Relaxed surfaces of Hg3In2Te2O12 (Pn-3)

Miller indices refer to the conventional cell with roughly a = 7.8 Å. A slab's termination, or an adsorbate's site, needn't be the most stable one. Unless it was free, the lattice is the bulk crystal's, which may come from another functional.

A (111) slab (18 Hg, 12 In, 72 O and 12 Te atoms), relaxed in r2SCAN+rVV10 with the first 38 atoms held:
114
Lattice="11.1843 0 0 5.5922 9.6859 0 0 0 27.6845" pbc="T T F"
Hg 5.592 0 11.736
Hg 2.796 4.843 11.736
Hg 8.388 4.843 11.736
O 4.363 1.926 11.791
O 7.335 2.816 11.791
O 5.078 4.944 11.791
O 11.698 4.928 11.813
O 9.603 6.777 11.813
O 12.252 7.667 11.813
O 9.955 2.535 12.222
O 15.195 7.354 12.222
O 8.402 9.483 12.222
Te 2.796 1.614 12.877
Te 8.388 1.614 12.877
Te 5.592 6.457 12.877
Te 11.184 6.457 12.877
O 6.821 0.693 13.533
O 2.782 3.432 13.533
O 7.173 5.561 13.533
O 10.117 5.248 13.942
O 12.765 6.138 13.942
O 10.671 7.986 13.942
O 9.442 0.413 13.964
O 1.229 1.303 13.964
Hg 11.184 3.229 14.019
O 6.106 7.97 13.964
Hg 8.388 8.072 14.019
Hg 13.98 8.072 14.019
O 3.849 0.99 14.372
O 8.402 2.839 14.372
O 4.525 5.857 14.372
In 0 0 15.16
In 5.592 0 15.16
In 2.796 4.843 15.16
In 8.388 4.843 15.16
O 12.252 3.829 15.948
O 8.374 6.847 15.948
O 12.927 8.696 15.948
Hg 10.859 3.119 7.015
Hg 14.238 7.845 7.015
Hg 8.456 8.408 7.015
O 9.579 0.005 7.091
O 0.807 1.388 7.091
O 9.908 4.97 7.144
O 13.11 6.096 7.144
O 6.391 8.293 7.091
O 10.535 8.306 7.144
O 4.22 1.129 7.633
O 8.097 3.091 7.633
O 4.459 5.467 7.633
Te 0 0 8.17
Te 8.534 4.708 8.435
Te 14.025 5.036 8.435
Te 10.995 9.627 8.435
O 12.53 3.906 8.74
O 8.302 6.568 8.74
O 12.721 8.898 8.74
Hg 8.307 1.447 9.184
Hg 2.692 1.769 9.184
Hg 5.778 6.47 9.184
O 10.526 1.468 9.31
O 15.834 8.382 9.31
O 7.193 9.522 9.31
O 6.082 1.42 9.537
O 3.78 3.709 9.537
O 6.914 4.558 9.537
O 9.61 4.227 9.872
O 13.903 6.209 9.872
O 10.04 8.936 9.872
In 11.223 3.116 10.599
In 5.592 3.229 10.62
In 8.271 8.094 10.599
In 14.058 8.162 10.599
O 8.385 0.411 11.354
O 1.756 2.219 11.354
O 6.636 7.056 11.354
Hg 8.296 1.499 16.231
O 6.137 1.729 16.243
Hg 2.742 1.753 16.231
O 4.021 3.506 16.243
O 6.618 4.45 16.243
Hg 5.739 6.435 16.231
O 10.463 1.829 16.274
O 15.553 8.147 16.274
O 7.536 9.396 16.274
O 9.829 4.562 16.76
O 13.504 6.231 16.76
O 10.221 8.579 16.76
Te 5.592 3.229 17.337
Te 11.087 3.274 17.455
In 11.184 6.457 17.466
Te 13.99 7.964 17.455
Te 8.477 8.134 17.455
O 8.894 0 18.072
O 1.145 1.983 18.072
O 6.737 7.703 18.072
O 4.559 2.013 18.363
O 7.161 2.941 18.363
O 5.056 4.731 18.363
O 11.741 4.706 18.518
O 9.389 6.851 18.518
O 12.423 7.815 18.518
O 9.789 2.852 18.961
O 15.004 7.052 18.961
O 8.759 9.468 18.961
In 8.177 1.437 19.366
In 2.748 1.886 19.366
In 5.852 6.363 19.366
Hg 8.633 4.622 19.531
Hg 14.049 5.166 19.531
Hg 10.87 9.584 19.531
O 6.923 0.489 20.589
O 2.554 3.446 20.589
O 7.299 5.751 20.589

A (100) slab (12 Hg, 8 In, 48 O and 8 Te atoms), relaxed in r2SCAN+rVV10:
76
Lattice="7.9085 0 0 0 7.9085 0 0 0 30.1571" pbc="T T F"
O 3.818 1.47 7.004
Te 4.175 7.49 7.15
O 4.669 5.315 7.269
O 6.005 7.589 7.524
O 6.443 3.08 7.551
In 4.404 3.245 7.771
Hg 6.548 5.349 8.236
Hg 7.346 1.519 8.424
O 3.537 7.381 8.967
O 0.376 4.663 9.131
Hg 1.992 5.942 9.149
O 3.254 3.874 9.337
O 0.457 7.862 9.312
O 5.728 4.326 10.551
O 6.141 7.477 10.786
O 7.547 1.95 10.912
O 4.374 2.018 10.916
Te 3.97 3.872 11.111
In 7.786 4.079 11.134
In 4.105 7.832 11.064
Te 7.898 0.07 11.187
O 3.503 5.764 11.314
O 0.458 6.131 11.547
O 1.924 0.39 11.573
O 2.067 3.605 11.675
Hg 5.918 1.981 12.975
O 4.414 3.698 12.99
O 7.584 0.433 13.065
Hg 1.985 1.977 13.073
Hg 2.038 5.977 13.076
O 4.372 0.275 13.223
O 7.495 3.682 13.249
O 2.104 0.455 14.651
O 1.87 3.516 14.667
O 3.512 6.067 14.728
O 0.46 5.828 14.788
In 3.97 3.965 15.047
In 0.016 0.011 15.11
Te 3.968 0.021 15.071
Te 0.014 3.975 15.086
O 4.414 1.874 15.369
O 7.467 2.113 15.429
O 6.059 4.41 15.506
O 5.824 7.47 15.49
O 0.417 4.23 16.934
O 3.541 7.636 16.908
Hg 5.992 2.022 17.081
O 3.63 4.388 17.092
Hg 5.94 5.931 17.084
Hg 1.964 5.936 17.182
O 0.46 7.653 17.167
O 6.021 7.559 18.482
O 4.412 2.177 18.61
O 5.879 4.344 18.584
O 7.458 1.81 18.843
In 3.832 0.124 19.023
Te 3.943 4.024 18.97
Te 0.016 7.827 19.046
In 0.151 3.877 19.093
O 3.593 5.904 19.245
O 0.42 5.972 19.241
O 2.186 3.523 19.371
O 1.773 0.372 19.607
O 4.411 3.907 20.845
O 7.208 7.828 20.82
O 4.33 0.709 21.026
Hg 5.946 1.988 21.008
O 7.491 3.426 21.19
Hg 3.392 5.474 21.733
Hg 2.594 1.395 21.921
In 0.45 7.199 22.386
O 2.051 3.635 22.633
O 2.488 7.034 22.606
O 0.714 1.361 22.888
Te 0.22 3.536 23.008
O 7.772 5.424 23.153

A (211) slab (24 Hg, 16 In, 96 O and 16 Te atoms), relaxed in r2SCAN+rVV10 with the first 57 atoms held:
152
Lattice="11.1843 0 0 0 13.698 0 0 0 27.1612" pbc="T T F"
O 1.581 5.785 11.318
O 2.81 9.92 11.389
O 1.743 12.502 11.412
O 4.525 5.354 11.599
O 4.363 12.071 11.692
O 7.173 6.193 11.895
O 7.335 12.91 11.989
O 10.117 5.785 12.208
O 9.955 12.502 12.302
O 0.514 7.913 12.528
O 5.078 7.936 12.512
Hg 2.796 1.141 12.613
Hg 8.388 1.141 12.613
In 2.796 4.566 12.613
In 8.388 4.566 12.613
Hg 2.796 7.99 12.613
Hg 8.388 7.99 12.613
Te 2.796 11.415 12.613
Te 8.388 11.415 12.613
O 0.514 1.196 12.714
O 5.078 1.219 12.698
O 6.821 10.328 12.924
O 6.659 3.347 13.018
O 9.442 9.92 13.237
O 9.603 2.939 13.331
O 1.229 10.759 13.534
O 1.067 3.778 13.627
O 3.849 10.328 13.814
O 2.782 12.91 13.837
O 4.011 3.347 13.908
O 2.782 6.193 14.024
Te 0 2.283 14.227
Te 5.592 2.283 14.227
Hg 0 5.707 14.227
In 0 9.132 14.227
In 5.592 9.132 14.227
Hg 0 12.556 14.227
O 8.402 12.071 14.431
O 7.173 1.219 14.547
O 8.402 5.354 14.617
O 7.335 7.936 14.64
O 10.117 0.788 14.827
O 9.955 7.505 14.921
O 1.581 1.627 15.124
O 1.743 8.344 15.217
O 4.525 1.219 15.437
O 4.363 7.936 15.53
O 10.671 3.37 15.74
In 2.796 0 15.842
In 8.388 0 15.842
O 6.106 3.347 15.756
Hg 2.796 3.424 15.842
Hg 8.388 3.424 15.842
Te 2.796 6.849 15.842
Te 8.388 6.849 15.842
Hg 2.796 10.273 15.842
Hg 8.388 10.273 15.842
O 4.719 5.265 6.484
O 4.894 12.048 6.622
O 0.533 12.73 6.78
Hg 3.319 6.513 7.086
Hg 3.639 13.518 7.365
O 2.003 7.972 7.489
Hg 11.072 0.944 7.621
O 2.387 1.348 7.687
Hg 11.119 7.648 7.665
O 7.321 10.375 7.819
O 9.059 7.62 7.909
In 5.617 4.352 8
O 10.236 10.186 7.953
Te 5.629 11.04 8.01
Te 0.345 11.455 8.122
O 8.147 0.614 8.223
O 7.456 3.414 8.198
O 10.027 2.617 8.305
O 4.515 9.682 8.458
O 2.013 10.822 8.476
O 1.867 3.785 8.816
O 4.496 2.887 8.868
Hg 8.457 5.838 9.249
Te 8.352 2.161 9.323
In 8.526 9.101 9.311
O 5.77 12.304 9.325
O 10.819 12.605 9.345
Te 2.786 2.245 9.412
O 6.237 5.798 9.437
In 2.671 8.909 9.402
O 10.732 5.691 9.523
Hg 8.326 12.646 9.516
In 0.01 3.67 9.793
O 0.823 8.135 9.902
O 3.668 0.638 9.963
O 0.974 1.67 10.004
O 4.048 7.435 10.013
O 6.633 8.443 10.344
O 6.789 1.721 10.398
O 8.948 3.661 10.481
O 9.404 1.054 10.55
O 8.422 10.826 10.644
O 9.544 7.849 10.715
In 5.474 0.022 11.025
Te 0.034 6.855 11.042
Te 5.575 6.85 10.977
In 0.086 -0.001 11.093
Hg 5.468 3.418 11.075
Hg 5.405 10.164 11.126
O 3.043 2.944 11.212
O 6.149 10.408 15.974
O 10.649 10.363 15.964
O 1.246 5.695 16.166
O 1.22 12.297 16.156
O 3.847 5.302 16.359
O 3.985 11.939 16.589
O 6.894 6.292 16.815
O 6.555 13.067 16.809
O 9.528 5.673 16.963
O 8.548 8.343 17.036
O 9.78 12.65 17.11
O 8.366 1.666 17.178
In 5.638 4.755 17.36
O 1.074 2.593 17.513
Te 0.036 11.47 17.506
Te 5.672 11.491 17.504
In 0.015 4.473 17.553
Hg 5.366 1.159 17.726
O 2.635 7.327 17.722
O 3.044 0.902 17.785
O 1.414 10.075 17.815
O 4.024 3.299 18.272
In 3.132 9.16 18.331
O 4.957 9.88 18.409
O 7.317 11.075 18.398
O 7.349 3.977 18.561
Te 2.4 2.46 18.801
O 10.133 10.591 18.788
Te 8.335 2.244 18.95
O 0.824 12.545 18.879
O 9.847 3.35 19.043
In 9.232 8.779 18.975
Hg 2.865 12.513 19.043
O 4.943 12.555 18.973
O 5.119 6.05 19.051
Hg 8.566 5.577 19.232
Hg 8.284 12.726 19.177
O 1.564 4.323 19.254
O 6.663 1.579 19.441
Hg 3.193 5.523 19.365
Hg 6.273 7.627 19.527
O 9.898 6.996 19.72
O 9.214 0.783 19.769
O 7.553 8.958 20.16
O 2.41 1.69 20.407

A (201) slab (18 Hg, 12 In, 72 O and 12 Te atoms), relaxed in r2SCAN+rVV10 with the first 44 atoms held:
114
Lattice="7.9085 0 0 0 17.684 0 0 0 24.6854" pbc="T T F"
Hg 1.977 6.189 10.442
Hg 5.931 6.189 10.442
Hg 5.931 15.031 10.442
O 3.581 10.35 10.707
O 0.373 10.555 10.809
O 6.046 12.23 10.834
O 4.308 7.675 11.057
O 2.092 4.02 11.15
In 0 3.537 11.326
Te 3.954 3.537 11.326
O 7.555 7.573 11.261
Te 0 12.379 11.326
In 3.954 12.379 11.326
O 0.353 17.185 11.391
O 5.817 3.054 11.502
O 3.601 17.082 11.595
O 1.863 12.528 11.818
O 7.535 14.203 11.843
O 4.327 14.408 11.945
Hg 1.977 0.884 12.21
Hg 5.931 0.884 12.21
Hg 1.977 9.726 12.21
O 4.327 5.045 12.475
O 7.535 5.249 12.578
O 1.863 6.924 12.603
O 3.601 2.37 12.825
O 5.817 16.399 12.919
O 0.353 2.268 13.03
Te 0 7.074 13.094
In 3.954 7.074 13.094
In 0 15.916 13.094
Te 3.954 15.916 13.094
O 7.555 11.88 13.159
O 2.092 15.433 13.27
O 4.308 11.777 13.364
O 6.046 7.223 13.586
O 0.373 8.898 13.611
O 3.581 9.102 13.714
Hg 5.931 4.421 13.979
Hg 1.977 13.263 13.979
Hg 5.931 13.263 13.979
O 3.581 17.424 14.244
O 0.373 17.628 14.346
O 6.046 1.619 14.371
O 0.49 4.156 6.576
Hg 7.873 2.338 7.259
O 2.039 14.4 7.339
O 6.053 5.051 7.386
O 3.59 3.111 7.628
O 7.363 0.503 7.752
O 7.846 10.252 7.823
Hg 1.893 10.556 7.839
O 6.174 13.544 7.822
Te 3.898 14.143 7.782
In 4.026 5.407 7.934
Te 7.859 5.45 7.866
O 3.845 10.079 8.006
O 7.586 7.25 8.087
In 0.201 14.217 8.137
O 1.892 5.636 8.182
O 4.314 2.375 8.344
O 4.443 7.366 8.441
Hg 6.026 11.486 8.488
O 4.332 15.725 8.755
O 1.816 17.526 9.037
O 7.487 15.915 9.126
O 3.727 13.015 9.244
Te 4.009 8.877 9.537
In 7.848 8.914 9.491
Te 7.904 0.058 9.55
O 7.639 4.837 9.634
O 5.819 9.446 9.552
O 0.523 12.845 9.595
In 3.829 17.594 9.553
O 2.101 8.368 9.659
O 4.348 4.711 9.884
O 5.957 0.152 10.084
O 0.285 1.875 10.05
O 3.609 2.042 10.114
O 4.35 14.72 14.556
In 3.882 1.733 14.809
Te 0.024 1.763 14.837
Te 3.899 10.596 14.833
In 7.856 10.575 14.763
O 2.037 11.022 14.771
O 0.424 6.655 14.945
O 7.446 14.705 14.867
O 5.772 10.235 15.04
O 1.832 2.108 15.289
O 3.93 6.609 15.335
O 7.418 3.543 15.387
O 4.419 3.849 15.685
Hg 6.141 8.016 15.745
Hg 1.855 16.868 16.038
O 4.101 12.109 16.118
O 1.806 13.933 16.093
In 0.277 5.18 16.312
O 3.766 9.441 16.45
O 7.856 12.182 16.481
Te 7.843 14.122 16.606
In 3.925 14.353 16.565
O 7.725 1.154 16.7
Te 4.313 5.429 16.702
Hg 1.784 9.122 16.704
O 7.696 9.377 16.651
O 6.186 5.872 16.811
O 3.762 1.27 16.991
Hg 5.766 1.079 17.134
O 5.976 13.914 17.136
Hg 5.896 11.48 17.195
O 3.38 16.157 17.255
Hg 2.517 2.841 17.502
O 1.726 4.716 17.627
O 0.262 15.487 17.736
